Relaxed point defects in In2AlO4F (Pnma)

Each is one defect in a periodic cell, named by the atoms that it adds and removes. Nearby atoms may have rearranged, and its site needn't be the most stable one. Unless it was free, the lattice is the bulk crystal's, which may come from another functional.

In in place of one O atom (Al16F16In33O63, charge +3), loosely relaxed in r2SCAN+rVV10:
128
Lattice="7.1405 -6.7411 0 7.1405 6.7411 0 0 0 15.0305" pbc="T T T"
O 6.004 0.858 0.103
O 6.004 4.201 0.103
O 6.004 -2.651 0.261
O 13.143 0.968 0.261
F 4.187 2.529 0.72
F 11.374 -0.871 0.79
F 4.234 -0.812 0.79
F 11.236 2.529 0.837
In 8.34 -2.333 1.015
In 1.201 0.649 1.014
Al 4.399 -2.495 1.323
Al 11.539 0.813 1.323
Al 4.62 0.876 1.306
In 7.867 0.876 1.297
Al 4.619 4.183 1.306
In 7.866 4.182 1.298
In 6.634 -4.213 1.853
O 10.106 -2.566 2.165
O 2.803 -2.464 2.154
O 9.943 0.782 2.154
O 2.966 0.884 2.166
O 7.727 -0.924 2.526
O 7.729 5.982 2.526
O 7.762 2.529 2.648
O 5.582 0.844 2.744
O 5.584 4.213 2.743
O 5.36 -2.705 2.833
O 12.5 1.02 2.834
In 9.699 -4.212 3.611
In 2.471 -0.835 3.628
In 9.609 -0.848 3.628
In 9.654 2.529 3.607
In 6.092 -0.863 3.939
In 13.233 -0.821 3.939
In 6.128 2.529 4
In 5.986 -4.213 4.44
O 8.848 -2.585 4.654
O 1.711 0.902 4.657
O 9.009 0.827 4.777
O 9.01 4.232 4.776
O 11.291 -0.874 4.902
O 4.151 -0.81 4.904
O 4.175 2.53 4.924
O 11.171 2.529 5.083
O 6.43 0.82 5.393
O 6.432 4.239 5.393
O 6.367 -5.969 5.485
O 6.366 -2.456 5.486
Al 8.088 -2.516 6.237
Al 0.947 0.833 6.239
Al 8.063 0.84 6.241
Al 8.066 4.219 6.241
In 4.24 -2.465 6.349
In 11.545 -2.532 6.302
In 4.402 0.849 6.301
In 11.378 0.781 6.348
F 7.697 -4.212 6.719
F 7.736 -0.847 6.777
F 7.709 2.53 6.761
F 7.736 5.904 6.779
O 9.559 -2.532 7.322
O 2.418 0.85 7.323
O 9.495 0.834 7.415
O 9.497 4.223 7.414
O 4.726 -4.213 7.69
O 11.868 -0.856 7.679
O 4.728 -0.826 7.679
O 4.761 2.529 7.657
F 6.554 -5.894 8.243
F 6.552 -2.53 8.244
F 6.559 0.839 8.243
F 6.557 4.218 8.245
In 2.802 2.529 8.749
Al 6.194 -4.213 8.826
In 9.926 -0.852 8.799
In 2.786 -0.831 8.799
Al 6.2 -0.848 8.824
Al 13.341 -0.836 8.824
Al 6.211 2.529 8.822
In 9.924 2.528 8.783
O 7.869 -4.212 9.603
O 7.85 -0.849 9.623
O 7.856 2.529 9.636
O 7.85 5.906 9.623
O 2.989 -2.542 10.114
O 10.124 -2.542 10.093
O 2.983 0.859 10.093
O 10.129 0.858 10.114
O 5.335 -4.213 10.334
O 5.263 -0.85 10.285
O 12.404 -0.833 10.285
O 5.272 2.529 10.277
In 8.186 -2.527 11.047
In 1.045 0.843 11.047
In 8.194 0.851 11.057
In 8.194 4.206 11.057
In 4.632 -2.53 11.443
In 4.632 0.847 11.426
In 11.773 0.846 11.444
In 4.633 4.211 11.426
O 1.735 -0.849 12.185
O 8.875 -0.835 12.185
O 8.775 -4.213 12.261
O 8.779 2.529 12.326
O 6.555 0.833 12.4
O 6.555 4.225 12.4
O 6.569 -5.933 12.466
O 6.57 -2.49 12.465
O 4.318 -0.85 12.906
O 11.458 -0.833 12.906
O 4.3 2.529 12.886
O 11.426 2.529 12.898
Al 2.668 -0.908 13.625
Al 9.808 -0.776 13.625
Al 2.682 2.529 13.64
In 6.395 -4.212 13.674
In 6.354 -0.812 13.748
In 6.478 2.529 13.696
Al 9.791 2.529 13.745
In 6.354 5.871 13.748
F 10.093 -2.484 14.271
F 2.954 0.801 14.272
F 3.095 -2.534 14.353
F 10.233 0.85 14.352
O 1.205 -0.969 14.78
O 8.344 -0.715 14.78
O 8.409 -4.212 14.883
O 8.356 2.53 14.935

In in place of one O atom (Al16F16In33O63, charge +5), loosely relaxed in r2SCAN+rVV10:
128
Lattice="7.1405 -6.7411 0 7.1405 6.7411 0 0 0 15.0305" pbc="T T T"
O 5.986 4.232 0.045
O 6.015 -2.507 0.112
O 6.011 0.861 0.072
O 13.133 0.859 0.079
F 11.318 -0.801 0.683
F 11.35 2.522 0.678
F 4.198 2.573 0.731
F 4.161 -0.826 0.827
In 7.864 -5.864 1.232
Al 4.556 -2.554 1.196
In 7.986 -2.491 1.17
Al 4.575 0.895 1.192
In 7.974 0.868 1.221
Al 11.698 0.859 1.25
In 7.832 4.215 1.249
Al 4.58 4.268 1.207
O 2.872 -2.632 2.05
O 10.104 -2.447 2.082
O 2.901 0.942 2.123
O 10.09 0.904 2.147
O 7.847 -4.15 2.625
O 7.843 -0.834 2.582
O 5.613 4.263 2.635
O 5.385 -2.487 2.745
O 5.488 0.845 2.683
O 12.742 0.84 2.658
O 7.808 2.521 2.652
O 7.888 5.959 2.661
In 2.777 -0.89 3.13
In 9.79 -4.059 3.407
In 9.773 -0.77 3.488
In 9.702 2.568 3.59
In 6.111 -4.194 3.796
In 6.165 -0.818 3.801
In 6.082 2.535 3.819
In 13.331 -0.837 3.908
O 4.116 -0.705 4.748
O 9.291 -2.479 4.809
O 11.429 -0.78 4.819
O 9.244 0.871 4.849
O 4.145 2.425 4.823
O 11.386 2.625 4.931
O 8.868 4.325 4.905
O 6.611 -5.786 5.219
O 6.637 -2.461 5.236
O 6.561 0.785 5.277
O 6.277 4.092 5.362
In 11.364 -2.498 6.146
In 2.636 -1.022 6.149
Al 8.23 -2.474 6.185
Al 8.154 0.777 6.202
In 11.314 0.839 6.181
In 4.911 -2.705 6.35
In 4.7 0.982 6.255
Al 7.741 4.054 6.354
Al 7.638 -5.76 6.604
F 7.486 5.885 6.738
F 7.716 -0.862 6.81
O 2.246 0.883 6.818
F 7.615 2.371 6.845
F 7.567 -4.016 6.903
O 9.573 -2.509 7.427
O 4.487 -0.883 7.445
O 9.516 0.814 7.442
O 9.253 4.232 7.531
O 11.906 -0.804 7.559
O 4.702 2.558 7.617
O 4.743 -4.292 7.692
F 6.639 -5.873 8.149
F 6.546 4.166 8.155
F 6.333 -2.451 8.306
F 6.32 0.77 8.263
Al 13.294 -0.89 8.795
In 9.836 2.478 8.801
Al 6.167 -4.188 8.921
In 10.049 -0.817 8.862
Al 6.12 2.515 8.868
In 2.852 2.628 8.851
Al 6.209 -0.828 9.002
In 2.878 -0.968 9.118
O 7.834 -4.178 9.604
O 7.792 5.888 9.625
O 7.789 -0.834 9.731
O 7.735 2.481 9.663
O 2.88 0.886 10.013
O 2.897 -2.701 10.226
O 10.049 -2.473 10.176
O 4.943 -0.866 10.167
O 12.255 -0.836 10.178
O 10.061 0.867 10.165
O 5.049 2.548 10.222
O 5.225 -4.217 10.338
In 8.166 -2.526 11.142
In 8.172 0.844 11.145
In 0.98 0.859 11.073
In 8.104 4.187 11.12
In 11.71 0.843 11.495
In 4.512 0.877 11.503
In 4.549 4.239 11.505
In 4.555 -2.566 11.563
O 1.676 -0.83 12.232
O 8.794 -4.241 12.273
O 8.751 -0.837 12.328
O 6.458 0.834 12.347
O 6.504 -5.899 12.399
O 6.499 -2.518 12.415
O 8.684 2.536 12.373
O 6.472 4.244 12.387
O 4.249 -0.826 12.896
O 11.388 -0.821 12.894
O 4.252 2.535 12.904
O 11.366 2.522 12.925
In 6.376 -4.21 13.745
Al 9.761 -4.216 13.729
Al 2.598 -0.828 13.72
In 6.405 -0.819 13.732
Al 9.768 -0.822 13.739
In 6.425 2.53 13.7
In 6.372 5.919 13.742
Al 9.743 2.548 13.769
F 3.012 -2.498 14.328
F 10.111 -2.52 14.29
F 3.018 0.844 14.349
F 10.096 0.861 14.311
O 8.322 -4.207 14.901
O 1.171 -0.829 14.913
O 8.33 -0.813 14.908
O 8.314 2.562 14.948

In in place of one O atom (Al16F16In33O63, charge +2, atomic moments summing to 0.8 μB), loosely relaxed in r2SCAN+rVV10:
128
Lattice="7.1405 -6.7411 0 7.1405 6.7411 0 0 0 15.0305" pbc="T T T"
O 5.994 0.853 0.117
O 5.994 4.204 0.116
O 5.948 -2.555 0.164
O 13.09 0.871 0.165
F 11.285 -0.914 0.742
F 4.145 -0.77 0.743
F 4.17 2.529 0.698
F 11.271 2.528 0.83
In 8.238 -2.401 1.007
In 1.098 0.715 1.006
Al 4.394 -2.462 1.245
Al 11.535 0.777 1.246
Al 4.583 0.883 1.303
In 7.862 0.865 1.296
Al 4.584 4.174 1.303
In 7.86 4.192 1.297
In 6.574 -4.214 2.128
O 2.799 -2.471 2.116
O 9.939 0.788 2.115
O 10.061 -2.593 2.163
O 2.919 0.911 2.163
O 7.729 -0.92 2.544
O 7.73 5.979 2.543
O 5.548 0.854 2.741
O 7.783 2.528 2.66
O 5.552 4.204 2.738
O 5.324 -2.57 2.756
O 12.463 0.885 2.757
In 9.674 -4.213 3.644
In 2.481 -0.838 3.598
In 9.62 -0.845 3.598
In 9.729 2.529 3.564
In 6.082 -0.863 3.924
In 13.223 -0.82 3.924
In 6.129 2.529 3.984
In 6.2 -4.21 4.67
O 8.885 -2.55 4.702
O 1.746 0.867 4.704
O 9.092 0.85 4.791
O 9.09 4.209 4.79
O 11.291 -0.898 4.895
O 4.151 -0.785 4.895
O 4.182 2.53 4.931
O 11.283 2.53 5.014
O 6.47 0.828 5.376
O 6.469 4.232 5.376
O 6.381 -2.336 5.576
O 13.521 0.656 5.576
Al 8.098 0.863 6.226
Al 8.097 4.198 6.226
In 4.226 -2.465 6.3
Al 8.111 -2.469 6.276
In 11.559 -2.532 6.298
Al 0.969 0.787 6.277
In 4.418 0.85 6.297
In 11.365 0.782 6.299
F 7.711 -4.211 6.701
F 7.795 -0.798 6.824
F 7.708 2.53 6.78
F 7.791 5.858 6.826
O 9.572 -2.533 7.354
O 2.431 0.851 7.354
O 9.521 0.864 7.422
O 9.521 4.197 7.421
O 4.757 -4.212 7.645
O 11.866 -0.851 7.676
O 4.726 -0.831 7.676
O 4.77 2.529 7.655
F 6.571 -5.9 8.247
F 6.571 -2.523 8.247
F 6.545 0.84 8.26
F 6.546 4.217 8.262
Al 6.193 -4.212 8.812
In 2.793 -0.84 8.801
Al 6.198 -0.847 8.825
In 9.934 -0.843 8.801
Al 13.339 -0.836 8.824
In 2.814 2.529 8.771
Al 6.218 2.529 8.829
In 9.979 2.529 8.805
O 7.854 -4.212 9.601
O 7.852 -0.842 9.626
O 7.862 2.528 9.638
O 7.852 5.901 9.627
O 2.983 -2.533 10.128
O 10.128 -2.53 10.097
O 2.987 0.846 10.097
O 10.123 0.85 10.128
O 5.271 -4.213 10.284
O 5.267 -0.853 10.287
O 12.408 -0.83 10.287
O 5.263 2.529 10.276
In 8.183 -2.526 11.049
In 1.043 0.844 11.049
In 8.184 0.85 11.063
In 8.184 4.207 11.063
In 4.63 0.843 11.437
In 4.631 4.214 11.437
In 4.636 -2.533 11.45
In 11.777 0.849 11.451
O 8.865 -4.212 12.178
O 1.711 -0.851 12.205
O 8.851 -0.832 12.205
O 8.767 2.529 12.319
O 6.569 -5.896 12.447
O 6.569 -2.529 12.447
O 6.549 0.826 12.414
O 6.549 4.231 12.414
O 4.302 -0.857 12.894
O 11.443 -0.828 12.894
O 4.326 2.528 12.892
O 11.401 2.528 12.892
Al 2.658 -0.888 13.643
Al 9.798 -0.797 13.643
Al 2.68 2.528 13.614
In 6.34 -4.213 13.748
In 6.456 2.528 13.716
Al 9.769 2.528 13.74
In 6.35 -0.837 13.753
In 6.35 5.893 13.752
F 10.095 -2.503 14.236
F 2.956 0.818 14.237
F 10.212 0.851 14.349
F 3.074 -2.536 14.351
O 8.384 -4.214 14.788
O 1.204 -0.943 14.8
O 8.344 -0.742 14.801
O 8.342 2.529 14.933

In in place of one O atom (Al16F16In33O63, charge +4, atomic moments summing to 0.7 μB), loosely relaxed in r2SCAN+rVV10:
128
Lattice="7.1405 -6.7411 0 7.1405 6.7411 0 0 0 15.0305" pbc="T T T"
O 6.029 -2.529 0.083
O 6.02 0.836 0.102
O 13.14 0.833 0.076
O 5.974 4.215 0.064
F 11.323 -0.822 0.709
F 4.212 2.541 0.744
F 11.37 2.487 0.661
F 4.18 -0.847 0.823
In 7.858 -5.879 1.239
Al 4.588 -2.587 1.178
In 7.966 -2.519 1.212
In 7.998 0.846 1.197
Al 4.597 0.87 1.229
Al 4.562 4.24 1.228
In 7.847 4.188 1.212
Al 11.723 0.839 1.268
O 2.903 -2.676 1.993
O 10.086 -2.497 2.104
O 2.913 0.911 2.12
O 10.097 0.866 2.138
O 7.852 -0.835 2.592
O 7.806 2.496 2.609
O 7.863 5.919 2.589
O 7.838 -4.188 2.664
O 5.435 -2.496 2.716
O 5.47 0.818 2.744
O 12.745 0.846 2.695
O 5.569 4.231 2.671
In 2.794 -0.949 3.069
In 9.784 -4.114 3.461
In 9.778 -0.817 3.512
In 9.713 2.528 3.548
In 6.202 -0.845 3.847
In 6.103 2.53 3.839
In 6.115 -4.178 3.879
In 13.338 -0.854 3.904
O 8.917 4.378 4.691
O 9.223 -2.52 4.806
O 11.436 -0.836 4.839
O 4.233 -0.817 4.857
O 9.29 0.844 4.857
O 4.149 2.376 4.909
O 11.357 2.612 4.899
O 6.565 -5.821 5.317
O 6.533 -2.461 5.31
O 6.657 0.858 5.282
O 6.361 4.094 5.362
In 2.378 -0.466 5.701
Al 8.156 -2.483 6.19
In 11.406 -2.526 6.196
Al 8.224 0.824 6.234
In 11.335 0.839 6.171
Al 7.948 4.143 6.194
In 4.565 -2.552 6.312
In 4.868 0.955 6.332
Al 7.517 -5.775 6.779
F 7.764 -0.83 6.781
F 7.855 2.509 6.796
F 7.392 5.855 6.844
F 7.535 -4.032 6.922
O 2.393 -2.187 7.167
O 2.089 0.847 7.342
O 9.54 -2.537 7.411
O 9.565 0.834 7.477
O 4.702 -4.22 7.635
O 11.868 -0.837 7.584
O 4.723 -0.742 7.581
O 4.711 2.547 7.671
F 6.477 -5.86 8.239
F 6.519 0.872 8.222
F 6.523 4.156 8.25
F 6.36 -2.457 8.322
Al 13.258 -0.922 8.824
In 2.771 2.574 8.803
Al 6.091 -4.125 8.909
In 9.986 -0.863 8.851
In 2.827 -0.837 8.896
Al 6.148 -0.787 8.899
In 9.978 2.449 8.902
Al 6.169 2.532 8.903
O 7.737 -4.194 9.648
O 7.763 5.912 9.622
O 7.759 -0.826 9.688
O 7.822 2.511 9.652
O 2.887 -2.558 10.079
O 2.883 0.9 10.073
O 10.033 -2.543 10.16
O 12.236 -0.867 10.215
O 5.01 -0.822 10.206
O 10.043 0.784 10.198
O 5.038 -4.221 10.257
O 5.155 2.523 10.288
In 8.131 -2.521 11.107
In 0.979 0.848 11.075
In 8.138 0.84 11.125
In 8.122 4.214 11.082
In 4.514 -2.524 11.51
In 11.688 0.818 11.513
In 4.526 0.854 11.497
In 4.549 4.207 11.498
O 1.657 -0.835 12.247
O 8.709 -4.228 12.322
O 8.717 -0.858 12.331
O 8.767 2.551 12.284
O 6.482 -5.918 12.38
O 6.46 -2.526 12.373
O 6.473 0.845 12.394
O 6.489 4.219 12.395
O 11.376 -0.859 12.903
O 4.246 -0.834 12.908
O 4.219 2.519 12.904
O 11.388 2.528 12.906
In 6.402 -4.22 13.708
Al 9.736 -4.228 13.738
Al 9.753 -0.852 13.732
Al 2.597 -0.84 13.719
In 6.414 -0.842 13.719
In 6.379 2.523 13.723
Al 9.751 2.539 13.723
In 6.378 5.897 13.734
F 3.008 -2.517 14.309
F 10.114 -2.541 14.315
F 2.995 0.833 14.342
F 10.081 0.844 14.27
O 8.318 -4.221 14.935
O 1.173 -0.851 14.902
O 8.333 -0.848 14.918
O 8.307 2.54 14.892
